Relaxed surfaces of Bi2O11Ga3In2Sn (P3m1)

Miller indices refer to the conventional cell with roughly a = 3.4 Å, c = 25.1 Å. A slab's termination, or an adsorbate's site, needn't be the most stable one. Unless it was free, the lattice is the bulk crystal's, which may come from another functional.

A (0001) slab (2 Bi, 3 Ga, 2 In, 11 O and 1 Sn atoms), relaxed in r2SCAN with the first 9 atoms held:
19
Lattice="3.39 0 0 -1.695 2.9359 0 0 0 37.9523" pbc="T T F"
Bi 0 0 13.742
O 0 0 16.157
Bi 0 1.957 17.45
O 1.695 0.979 18.77
Ga 1.695 0.979 20.693
O 0 1.957 20.742
O 1.695 0.979 22.655
In 0 1.957 23.626
O 0 0 24.701
O 0 1.957 6.941
Ga 1.695 0.979 7.306
O 1.695 0.979 9.189
In 0 1.957 10.317
O 0 0 11.305
Ga 0 0 26.609
O 0 1.957 26.713
O 0 0 28.632
Sn 0 1.957 29.686
O 1.695 0.979 30.528

A (0001) slab (2 Bi, 3 Ga, 2 In, 11 O and 1 Sn atoms), relaxed in r2SCAN with the first 9 atoms held:
19
Lattice="3.39 0 0 -1.695 2.9359 0 0 0 37.9515" pbc="T T F"
O 1.695 0.979 13.258
In 0 1.957 14.333
O 0 0 15.357
Bi 0 0 17.748
O 0 0 20.163
Bi 0 1.957 21.456
O 1.695 0.979 22.776
Ga 1.695 0.979 24.699
O 0 1.957 24.748
O 0 0 7.427
Sn 0 1.957 8.269
O 1.695 0.979 9.321
O 0 1.957 11.241
Ga 1.695 0.979 11.348
O 1.695 0.979 26.671
In 0 1.957 27.625
O 0 0 28.732
Ga 0 0 30.627
O 0 1.957 30.968

A (10-10) slab (8 Bi, 12 Ga, 8 In, 44 O and 4 Sn atoms), relaxed in r2SCAN with the first 26 atoms held:
76
Lattice="3.39 0 0 0 25.4311 0 0 0 25.2248" pbc="T T F"
Bi 0 3.702 11.144
O 0 6.995 11.144
In 0 9.879 11.144
O 0 12.968 11.144
Sn 0 15.944 11.144
O 0 18.913 11.144
In 0 22.01 11.144
O 1.695 5.022 12.123
Ga 1.695 6.945 12.123
O 1.695 8.907 12.123
O 1.695 16.975 12.123
Ga 1.695 19.028 12.123
O 1.695 20.935 12.123
O 0 2.409 13.102
O 0 10.953 13.102
Ga 0 12.86 13.102
O 0 14.907 13.102
O 0 23.034 13.102
Bi 0 25.426 13.102
Bi 1.695 3.702 14.08
O 1.695 6.995 14.08
In 1.695 9.879 14.08
O 1.695 12.968 14.08
Sn 1.695 15.944 14.08
O 1.695 18.913 14.08
In 1.695 22.01 14.08
O 0 14.747 7.229
Bi 0 25.407 7.229
O 0 11.159 7.319
O 0 2.243 7.505
O 0 23.086 7.498
Sn 1.695 16.217 7.644
Ga 0 12.99 7.65
Bi 1.695 3.687 7.975
In 1.695 10.182 8.306
In 1.695 22.098 8.362
O 1.695 6.869 8.497
O 1.695 12.954 8.52
O 1.695 18.972 8.495
O 0 9.044 9.096
O 0 4.761 9.202
Ga 0 6.943 9.186
Ga 0 18.949 9.213
O 0 16.818 9.32
O 0 21.018 9.257
O 1.695 2.541 9.892
Bi 1.695 0.113 9.984
O 1.695 10.986 10.328
O 1.695 23.186 10.292
Ga 1.695 12.932 10.365
O 1.695 14.879 10.614
O 0 17.003 14.641
Ga 0 18.935 14.858
O 0 20.921 14.905
Ga 0 6.95 14.977
O 0 8.897 14.953
O 0 5 15.324
O 1.695 15.067 15.908
Ga 1.695 12.919 16.003
Bi 1.695 25.242 15.973
O 1.695 10.875 16.056
O 1.695 22.939 16.141
O 1.695 2.842 16.208
O 0 12.946 16.73
O 0 18.997 16.709
O 0 7.203 16.85
In 0 9.852 16.943
In 0 21.606 16.948
Bi 0 3.972 17.293
Sn 0 15.597 17.55
Ga 1.695 18.86 17.586
Ga 1.695 7.164 17.702
O 1.695 20.711 17.937
O 1.695 8.977 18.04
O 1.695 17.112 17.962
O 1.695 5.387 18.07
